Relaxed structures: CaAg2SiSe4

Films of CaAg2SiSe4 with (100) faces were cut to different thicknesses. Each has the bulk's composition, and bare surfaces. Indices refer to the conventional cell of the ordered crystal (I222). The in-plane lattice was held at the bulk's, and all atoms relaxed.

CaAg2SiSe4 (I222), relaxed in r2SCAN:
{"group": "I222", "cell": {"a": 7.077, "b": 7.368, "c": 7.512}, "sites": [["Ag", "4g", 0, 0.299, 0], ["Ca", "2b", 0, 0.5, 0.5], ["Se", "8k", 0.1849, 0.1789, 0.3232], ["Si", "2c", 0, 0, 0.5]]}

CaAg2SiSe4 (I222), relaxed in PBEsol:
{"group": "I222", "cell": {"a": 7.036, "b": 7.215, "c": 7.353}, "sites": [["Ag", "4i", 0, 0, 0.3017], ["Ca", "2b", 0, 0.5, 0.5], ["Se", "8k", 0.1871, 0.3148, 0.8221], ["Si", "2d", 0, 0.5, 0]]}

CaAg2SiSe4 (I222), relaxed in r2SCAN+D3(BJ):
{"group": "I222", "cell": {"a": 7.098, "b": 7.308, "c": 7.315}, "sites": [["Ag", "4g", 0, 0.2967, 0], ["Ca", "2b", 0, 0.5, 0.5], ["Se", "8k", 0.1849, 0.1776, 0.3182], ["Si", "2c", 0, 0, 0.5]]}

The (100) surface of CaAg2SiSe4 (I222), 3.5 Å film, relaxed in r2SCAN:
8
Lattice="7.5122 0 0 0 7.3649 0 0 0 15.634" pbc="T T F"
Se 1.438 2.263 6.657
Se 6.074 5.102 6.657
Ca 0 0 7.817
Ag 3.756 2.299 7.817
Si 0 3.682 7.817
Ag 3.756 5.066 7.817
Se 6.074 2.263 8.977
Se 1.438 5.102 8.977

The (100) surface of CaAg2SiSe4 (I222), 3.5 Å film, relaxed in PBEsol:
8
Lattice="7.2145 0 0 0 7.3545 0 0 0 15.634" pbc="T T F"
Se 1.395 2.258 6.615
Se 5.82 5.096 6.615
Ca 0 0 7.817
Ag 3.607 2.293 7.817
Si 0 3.677 7.817
Ag 3.607 5.062 7.817
Se 5.82 2.258 9.019
Se 1.395 5.096 9.019

The (100) surface of CaAg2SiSe4 (I222), 3.5 Å film, relaxed in r2SCAN+D3(BJ):
8
Lattice="7.3194 0 0 0 7.3061 0 0 0 15.634" pbc="T T F"
Se 1.4 2.252 6.605
Se 5.92 5.054 6.605
Ca 0 0 7.817
Ag 3.66 2.259 7.817
Si 0 3.653 7.817
Ag 3.66 5.048 7.817
Se 5.92 2.252 9.029
Se 1.4 5.054 9.029

The (100) surface of CaAg2SiSe4 (I222), 3.5 Å film, relaxed in HSE06:
8
Lattice="7.682 0 0 0 7.3568 0 0 0 15.634" pbc="T T F"
Se 1.462 2.255 6.691
Se 6.22 5.102 6.691
Ca 0 0 7.817
Ag 3.841 2.27 7.817
Si 0 3.678 7.817
Ag 3.841 5.086 7.817
Se 6.22 2.255 8.943
Se 1.462 5.102 8.943

The (100) surface of CaAg2SiSe4 (I222), 7.0 Å film, relaxed in r2SCAN:
16
Lattice="7.5122 0 0 0 7.3649 0 0 0 19.1523" pbc="T T F"
Se 1.233 2.15 6.444
Se 6.279 5.215 6.444
Si 0 3.682 7.584
Ag 3.416 2.285 7.939
Ag 4.096 5.08 7.939
Ca 0 0 8.082
Se 5.954 2.458 8.86
Se 1.558 4.907 8.86
Se 2.198 1.225 10.292
Se 5.314 6.14 10.292
Ca 3.756 3.682 11.071
Ag 7.172 1.398 11.213
Ag 0.34 5.967 11.213
Si 3.756 0 11.568
Se 4.989 1.533 12.708
Se 2.523 5.832 12.708

The (100) surface of CaAg2SiSe4 (I222), 7.0 Å film, relaxed in PBEsol:
16
Lattice="7.2145 0 0 0 7.3545 0 0 0 19.1523" pbc="T T F"
Se 1.194 2.126 6.423
Se 6.021 5.229 6.423
Si 0 3.677 7.576
Ag 3.249 2.293 7.974
Ag 3.966 5.061 7.974
Ca 0 0 8.112
Se 5.681 2.468 8.89
Se 1.534 4.886 8.89
Se 2.074 1.209 10.263
Se 5.141 6.146 10.263
Ca 3.607 3.677 11.04
Ag 6.856 1.384 11.178
Ag 0.358 5.97 11.178
Si 3.607 0 11.577
Se 4.801 1.551 12.73
Se 2.413 5.803 12.73

The (100) surface of CaAg2SiSe4 (I222), 7.0 Å film, relaxed in r2SCAN+D3(BJ):
16
Lattice="7.3194 0 0 0 7.3061 0 0 0 19.1523" pbc="T T F"
Se 1.195 2.11 6.409
Se 6.124 5.196 6.409
Si 0 3.653 7.57
Ag 3.363 2.238 7.863
Ag 3.956 5.068 7.863
Ca 0 0 8.122
Se 5.789 2.452 8.881
Se 1.53 4.855 8.881
Se 2.129 1.202 10.272
Se 5.19 6.105 10.272
Ca 3.66 3.653 11.031
Ag 7.023 1.415 11.289
Ag 0.297 5.891 11.289
Si 3.66 0 11.583
Se 4.855 1.543 12.743
Se 2.464 5.763 12.743

The (100) surface of CaAg2SiSe4 (I222), 7.0 Å film, relaxed in HSE06:
16
Lattice="7.682 0 0 0 7.3568 0 0 0 19.1523" pbc="T T F"
Se 1.257 2.166 6.438
Se 6.425 5.191 6.438
Si 0 3.678 7.577
Ca 0 0 7.994
Ag 3.42 2.25 8.013
Ag 4.262 5.106 8.013
Se 6.114 2.441 8.816
Se 1.568 4.915 8.816
Se 2.273 1.237 10.336
Se 5.409 6.12 10.336
Ag 7.261 1.428 11.14
Ag 0.421 5.929 11.14
Ca 3.841 3.678 11.159
Si 3.841 0 11.576
Se 5.098 1.512 12.714
Se 2.584 5.844 12.714

The (100) surface of CaAg2SiSe4 (I222), 10.6 Å film, relaxed in r2SCAN:
24
Lattice="7.5122 0 0 0 7.3649 0 0 0 22.6706" pbc="T T F"
Se 1.261 2.184 6.411
Se 6.251 5.181 6.411
Si 0 3.682 7.584
Ag 3.54 2.294 7.771
Ag 3.972 5.071 7.771
Ca 0 0 8.011
Se 6.009 2.435 8.878
Se 1.503 4.93 8.878
Se 2.355 1.321 10.095
Se 5.157 6.044 10.095
Si 3.756 0 11.335
Ag 0 1.509 11.335
Ca 3.756 3.682 11.335
Ag 0 5.856 11.335
Se 5.157 1.321 12.576
Se 2.355 6.044 12.576
Se 1.503 2.435 13.793
Se 6.009 4.93 13.793
Ca 0 0 14.66
Ag 3.972 2.294 14.899
Ag 3.54 5.071 14.899
Si 0 3.682 15.086
Se 6.251 2.184 16.26
Se 1.261 5.181 16.26

The (100) surface of CaAg2SiSe4 (I222), 10.6 Å film, relaxed in PBEsol:
24
Lattice="7.2145 0 0 0 7.3545 0 0 0 22.6706" pbc="T T F"
Se 1.203 2.147 6.415
Se 6.012 5.208 6.415
Si 0 3.677 7.608
Ag 3.385 2.302 7.775
Ag 3.83 5.053 7.775
Ca 0 0 8.103
Se 5.714 2.455 8.929
Se 1.5 4.899 8.929
Se 2.23 1.321 10.067
Se 4.985 6.033 10.067
Si 3.607 0 11.335
Ag 0 1.472 11.335
Ca 3.607 3.677 11.335
Ag 0 5.883 11.335
Se 4.985 1.321 12.603
Se 2.23 6.033 12.603
Se 1.5 2.455 13.742
Se 5.714 4.899 13.742
Ca 0 0 14.568
Ag 3.83 2.302 14.896
Ag 3.385 5.053 14.896
Si 0 3.677 15.063
Se 6.012 2.147 16.255
Se 1.203 5.208 16.255

The (100) surface of CaAg2SiSe4 (I222), 10.6 Å film, relaxed in r2SCAN+D3(BJ):
24
Lattice="7.3194 0 0 0 7.3061 0 0 0 22.6706" pbc="T T F"
Se 1.215 2.142 6.37
Se 6.104 5.165 6.37
Si 0 3.653 7.565
Ag 3.462 2.255 7.71
Ag 3.857 5.051 7.71
Ca 0 0 8.047
Se 5.829 2.436 8.888
Se 1.491 4.87 8.888
Se 2.283 1.31 10.071
Se 5.036 5.996 10.071
Si 3.66 0 11.335
Ag 0 1.511 11.335
Ca 3.66 3.653 11.335
Ag 0 5.795 11.335
Se 5.036 1.31 12.599
Se 2.283 5.996 12.599
Se 1.491 2.436 13.783
Se 5.829 4.87 13.783
Ca 0 0 14.623
Ag 3.857 2.255 14.961
Ag 3.462 5.051 14.961
Si 0 3.653 15.105
Se 6.104 2.142 16.301
Se 1.215 5.165 16.301

The (100) surface of CaAg2SiSe4 (I222), 10.6 Å film, relaxed in HSE06:
24
Lattice="7.682 0 0 0 7.3568 0 0 0 22.6706" pbc="T T F"
Se 1.291 2.205 6.433
Se 6.391 5.152 6.433
Si 0 3.678 7.605
Ag 3.592 2.257 7.825
Ag 4.09 5.1 7.825
Ca 0 0 7.96
Se 6.191 2.415 8.885
Se 1.491 4.942 8.885
Se 2.431 1.324 10.117
Se 5.251 6.033 10.117
Si 3.841 0 11.335
Ag 0 1.659 11.335
Ca 3.841 3.678 11.335
Ag 0 5.697 11.335
Se 5.251 1.324 12.553
Se 2.431 6.033 12.553
Se 1.491 2.415 13.786
Se 6.191 4.942 13.786
Ca 0 0 14.711
Ag 4.09 2.257 14.845
Ag 3.592 5.1 14.845
Si 0 3.678 15.066
Se 6.391 2.205 16.237
Se 1.291 5.152 16.237

The (100) surface of CaAg2SiSe4 (I222), 14.1 Å film, relaxed in r2SCAN:
32
Lattice="7.5122 0 0 0 7.3649 0 0 0 26.1889" pbc="T T F"
Se 1.223 2.159 6.349
Se 6.289 5.206 6.349
Si 0 3.682 7.516
Ag 3.499 2.285 7.717
Ag 4.014 5.08 7.717
Ca 0 0 8.023
Se 5.975 2.464 8.813
Se 1.537 4.9 8.813
Se 2.262 1.194 9.999
Se 5.25 6.171 9.999
Ca 3.756 3.682 10.889
Si 3.756 0 11.286
Ag 7.424 1.497 11.315
Ag 0.088 5.867 11.315
Se 4.986 1.476 12.508
Se 2.526 5.889 12.508
Se 1.23 2.207 13.681
Se 6.282 5.158 13.681
Ag 3.668 2.185 14.874
Si 0 3.682 14.903
Ag 3.844 5.18 14.874
Ca 0 0 15.3
Se 6.018 2.488 16.19
Se 1.494 4.876 16.19
Se 2.219 1.218 17.376
Se 5.293 6.147 17.376
Ca 3.756 3.682 18.166
Ag 7.255 1.398 18.472
Ag 0.258 5.967 18.472
Si 3.756 0 18.673
Se 4.979 1.523 19.84
Se 2.533 5.842 19.84

The (100) surface of CaAg2SiSe4 (I222), 14.1 Å film, relaxed in PBEsol:
32
Lattice="7.2145 0 0 0 7.3545 0 0 0 26.1889" pbc="T T F"
Se 1.18 2.114 6.205
Se 6.034 5.241 6.205
Si 0 3.677 7.372
Ag 3.361 2.291 7.555
Ag 3.853 5.064 7.555
Ca 0 0 7.955
Se 5.686 2.461 8.681
Se 1.528 4.894 8.681
Se 2.099 1.206 9.889
Se 5.116 6.148 9.889
Ca 3.607 3.677 10.645
Si 3.607 0 11.15
Ag 0.079 1.436 11.505
Ag 7.135 5.919 11.505
Se 4.832 1.521 12.352
Se 2.383 5.833 12.352
Se 1.224 2.156 13.837
Se 5.99 5.199 13.837
Ag 3.687 2.242 14.684
Ag 3.528 5.113 14.684
Si 0 3.677 15.039
Ca 0 0 15.544
Se 5.706 2.471 16.3
Se 1.509 4.883 16.3
Se 2.079 1.216 17.508
Se 5.136 6.138 17.508
Ca 3.607 3.677 18.234
Ag 6.968 1.386 18.634
Ag 0.246 5.968 18.634
Si 3.607 0 18.817
Se 4.788 1.564 19.984
Se 2.427 5.791 19.984

The (100) surface of CaAg2SiSe4 (I222), 14.1 Å film, relaxed in r2SCAN+D3(BJ):
32
Lattice="7.3194 0 0 0 7.3061 0 0 0 26.1889" pbc="T T F"
Se 1.191 2.124 6.275
Se 6.128 5.183 6.275
Si 0 3.653 7.461
Ag 3.431 2.246 7.636
Ag 3.889 5.061 7.636
Ca 0 0 8.001
Se 5.808 2.455 8.788
Se 1.511 4.851 8.788
Se 2.189 1.189 9.958
Se 5.13 6.117 9.958
Ca 3.66 3.653 10.85
Si 3.66 0 11.264
Ag 7.251 1.486 11.303
Ag 0.068 5.821 11.303
Se 4.877 1.471 12.493
Se 2.443 5.835 12.493
Se 1.217 2.182 13.696
Se 6.102 5.124 13.696
Ag 3.592 2.167 14.886
Si 0 3.653 14.925
Ag 3.728 5.139 14.886
Ca 0 0 15.339
Se 5.849 2.464 16.231
Se 1.471 4.842 16.231
Se 2.148 1.198 17.401
Se 5.171 6.108 17.401
Ca 3.66 3.653 18.188
Ag 7.09 1.407 18.553
Ag 0.229 5.899 18.553
Si 3.66 0 18.728
Se 4.851 1.529 19.914
Se 2.469 5.777 19.914
